Relaxed surfaces of Cu3As2O8 (P-1)

Miller indices refer to the conventional cell with roughly a = 5.1 Å, b = 5.5 Å, c = 6.4 Å, alpha = 70.6°, beta = 86.5°, gamma = 68.4°. A slab's termination, or an adsorbate's site, needn't be the most stable one. Unless it was free, the lattice is the bulk crystal's, which may come from another functional.

A (001) slab (8 As, 12 Cu and 32 O atoms), relaxed in r2SCAN:
52
Lattice="5.9262 0 0 -0.8206 8.6858 0 0 0 24.4815" pbc="T T F"
O 3.197 4.032 6.941
O -0.176 8.375 6.941
O -0.215 2.923 7.065
O 2.337 7.266 7.065
Cu 1.606 3.169 7.379
Cu 4.158 7.512 7.379
As 4.62 3.983 7.823
As 1.246 8.326 7.823
O 2.693 1.196 8.12
O 5.246 5.539 8.12
Cu 4.376 1.345 9.236
O 1.231 3.812 9.164
Cu 1.003 5.688 9.236
O 3.784 8.155 9.164
O 4.21 3.228 9.337
O 0.836 7.571 9.337
O 0.169 1.429 10.227
O 2.722 5.772 10.227
As 0.908 2.901 10.589
As 3.461 7.244 10.589
Cu 3.861 3.803 11.169
Cu 0.487 8.146 11.169
O 2.337 2.65 11.402
O 4.89 6.993 11.402
O -0.12 3.975 11.455
O 2.433 8.318 11.455
O 1.333 0.064 13.026
O 3.885 4.407 13.026
O 4.802 1.389 13.079
O 1.428 5.732 13.079
Cu 3.278 0.237 13.312
Cu -0.095 4.58 13.312
As 0.304 1.138 13.893
As 2.857 5.481 13.893
O 1.043 2.61 14.255
O 3.596 6.953 14.255
O 2.929 0.811 15.145
O -0.444 5.154 15.145
Cu 2.762 2.695 15.246
Cu -0.611 7.037 15.246
O -0.019 0.228 15.317
O 2.534 4.57 15.318
O 4.446 2.844 16.361
O 1.073 7.187 16.361
As 2.519 0.056 16.659
As 5.072 4.399 16.658
Cu 5.533 0.87 17.103
Cu 2.16 5.213 17.103
O 1.428 1.116 17.417
O 3.981 5.459 17.417
O 3.941 0.007 17.54
O 0.568 4.35 17.54

A (100) slab (12 As, 18 Cu and 48 O atoms), relaxed in r2SCAN:
78
Lattice="6.3446 0 0 2.8305 10.4217 0 0 0 28.147" pbc="T T F"
O 2.328 6.199 7.801
O 3.512 8.719 7.977
Cu 3.803 5.062 8.074
O 5.159 3.589 8.26
O 3.975 0.9 8.424
O 0.642 1.417 8.536
Cu 5.273 8.426 8.52
O 7.175 8.498 8.54
O 2.666 3.513 8.607
O 5.174 6.401 8.569
As 2.307 7.71 8.577
Cu 7.059 3.29 8.827
As 4.025 2.463 8.947
O 5.091 9.865 9.89
As 0.979 0.589 9.96
O 7.042 4.886 9.986
As 5.681 5.921 10.129
O 2.691 7.283 10.222
Cu 6.928 10.332 10.25
O 8.848 10.03 10.496
O 4.317 2.289 10.596
Cu 2.472 5.316 10.65
O 4.387 4.976 10.764
O 1.367 1.768 11.09
O 6.028 7.178 11.141
Cu 3.066 8.551 11.657
Cu 4.855 3.497 11.932
O 6.732 10.022 12.202
O 2.226 4.729 12.501
O 5.463 1.901 12.836
O 3.691 7.06 12.775
Cu 1.035 1.836 12.966
Cu 5.616 6.934 13.044
O 3.553 9.763 13.115
As 4.212 0.812 13.298
O 5.438 4.693 13.349
O 2.884 1.887 13.515
As 2.511 6.03 13.52
O 7.485 7.066 13.572
O 0.836 2.93 14.637
O 5.411 8.174 14.58
As 4.04 9.21 14.632
O 4.628 0.125 14.803
As 5.853 4.006 14.854
O 2.998 5.477 15.037
Cu 7.28 8.306 15.108
Cu 2.686 2.982 15.186
O 4.602 2.917 15.316
O 2.86 8.179 15.377
O 1.495 0.089 15.652
O 6.164 5.218 15.951
Cu 5.21 1.321 16.221
Cu 3.485 6.688 16.496
O 6.868 8.061 17.011
O 2.353 3.05 17.062
O 8.509 10.264 17.388
Cu 4.079 9.924 17.504
O 5.745 2.529 17.557
O 4.048 5.21 17.656
Cu 5.968 4.908 17.903
O 3.86 7.957 17.93
As 7.215 9.318 18.023
As 2.742 4.228 18.192
O 5.855 10.354 18.166
O 1.46 5.375 18.262
As 6.041 2.354 19.205
Cu 3.007 1.527 19.325
O 1.056 1.304 19.543
O 3.08 3.4 19.616
O 5.721 6.741 19.612
Cu 7.623 6.813 19.632
As 4.245 7.529 19.574
O 7.722 8.838 19.583
O 6.092 3.917 19.729
O 4.907 1.228 19.894
Cu 9.093 10.177 20.079
O 3.039 6.521 20.175
O 4.224 9.04 20.351

A (011) slab (12 As, 18 Cu and 48 O atoms), relaxed in r2SCAN:
78
Lattice="7.5333 0 0 3.0293 9.0125 0 0 0 27.5222" pbc="T T F"
O 7.563 3.192 7.746
O 5.311 7.699 7.746
Cu 1.369 0.341 7.917
Cu 6.65 4.847 7.917
O 4.559 0.188 8.143
O 2.307 4.694 8.143
O 4.945 4.251 8.169
O 10.226 8.757 8.169
O 2.416 1.928 8.27
O 7.697 6.434 8.27
As 1.467 3.326 8.608
As 6.749 7.833 8.608
Cu 4.217 1.726 9.155
Cu 9.498 6.232 9.155
As 6.823 0.122 9.796
As 4.571 4.628 9.796
O 5.925 1.525 10.079
O 3.673 6.031 10.079
O 3.757 3.195 10.294
O 8.616 3.447 10.286
O 9.038 7.701 10.294
O 6.364 7.953 10.286
O 0.768 0.273 10.585
O 6.049 4.779 10.585
Cu 6.978 3.266 11.342
Cu 4.726 7.772 11.342
Cu 2.395 2.835 11.62
Cu 7.677 7.342 11.62
O 3.342 1.364 12.396
O 8.624 5.87 12.396
O 8.304 2.647 12.671
O 5.611 2.965 12.683
O 6.052 7.153 12.671
O 3.359 7.472 12.683
O 5.764 0.172 12.923
O 3.512 4.678 12.924
As 4.799 1.529 13.182
As 2.547 6.035 13.182
Cu 0 0 13.761
Cu 5.281 4.506 13.761
As 8.016 2.977 14.34
As 5.764 7.484 14.34
O 7.051 4.335 14.599
O 4.799 8.841 14.599
O 7.204 1.541 14.839
O 4.952 6.047 14.839
O 4.51 1.859 14.851
O 2.258 6.366 14.851
O 1.939 3.142 15.126
O 7.22 7.648 15.126
Cu 2.886 1.671 15.902
Cu 8.167 6.177 15.902
Cu 5.836 1.24 16.18
Cu 3.584 5.746 16.18
O 4.513 4.233 16.937
O 9.795 8.739 16.937
O 4.199 1.059 17.236
O 1.525 1.311 17.229
O 1.947 5.566 17.236
O 6.806 5.817 17.229
O 6.89 2.981 17.444
O 4.638 7.488 17.444
As 5.992 4.384 17.726
As 3.74 8.89 17.726
Cu 1.065 2.781 18.367
Cu 6.346 7.287 18.368
As 3.814 1.18 18.914
As 9.095 5.686 18.914
O 2.865 2.578 19.252
O 8.146 7.084 19.252
O 0.336 0.256 19.354
O 8.256 4.318 19.38
O 5.618 4.762 19.354
O 6.004 8.824 19.38
Cu 3.912 4.165 19.605
Cu 9.193 8.672 19.606
O 5.252 1.314 19.776
O 3 5.82 19.776

A (10-1) slab (12 As, 18 Cu and 48 O atoms), relaxed in r2SCAN:
78
Lattice="7.5333 0 0 2.3477 10.7448 0 0 0 25.5577" pbc="T T F"
O 5.098 0.166 5.903
O 6.272 5.536 5.904
As 5.426 0.545 7.424
As 6.6 5.917 7.424
O 6.89 1.437 7.955
O 8.064 6.809 7.954
O 4.408 1.745 8.168
O 5.581 7.117 8.167
O 6.955 4.614 8.526
O 8.129 9.987 8.524
Cu 5.92 2.827 8.939
Cu 7.094 8.199 8.937
Cu 1.174 5.343 9.023
Cu 2.348 10.715 9.023
Cu 2.944 2.357 9.202
Cu 4.117 7.729 9.201
O 1.802 0.73 9.535
O 2.976 6.102 9.535
O 4.317 3.681 9.72
O 5.491 9.054 9.718
O 1.625 3.608 9.786
O 2.799 8.98 9.785
As 3.948 5.116 10.546
As 5.122 10.488 10.545
O 6.816 2.455 10.771
O 7.99 7.828 10.77
O 4.142 0.602 10.941
O 5.315 5.975 10.942
As 8.197 3.254 11.189
As 9.371 8.626 11.188
O 7.887 4.844 11.799
O 9.061 10.216 11.798
O 3.088 4.679 11.965
O 4.262 10.051 11.964
O 1.633 2.35 12.253
O 2.807 7.722 12.253
Cu 5.129 0.306 12.57
Cu 6.302 5.679 12.571
Cu 3.426 2.973 12.779
Cu 4.6 8.345 12.779
Cu 0.549 0.266 12.986
Cu 1.723 5.639 12.987
O 5.219 3.595 13.305
O 6.393 8.968 13.305
O 3.764 1.266 13.593
O 4.937 6.639 13.593
O 6.498 1.101 13.759
O 7.672 6.474 13.76
As 6.188 2.691 14.369
As 7.362 8.063 14.369
O 2.71 5.343 14.617
O 3.884 10.715 14.616
O 7.569 3.49 14.787
O 8.743 8.862 14.788
As 2.904 0.829 15.012
As 4.077 6.202 15.013
O 2.535 2.264 15.838
O 5.227 2.337 15.772
O 3.709 7.636 15.84
O 6.401 7.71 15.773
O 5.05 5.215 16.023
O 6.224 10.588 16.023
Cu 3.908 3.588 16.356
Cu 5.082 8.961 16.357
Cu 5.678 0.602 16.535
Cu 6.852 5.975 16.535
Cu 0.931 3.118 16.619
Cu 2.105 8.491 16.621
O 7.43 1.331 17.032
O 8.604 6.703 17.033
O 2.444 4.2 17.389
O 3.618 9.573 17.391
O 7.495 4.508 17.603
O 8.669 9.881 17.603
As 0.252 0.028 18.134
As 1.426 5.4 18.134
O 0.58 0.409 19.654
O 1.754 5.779 19.655
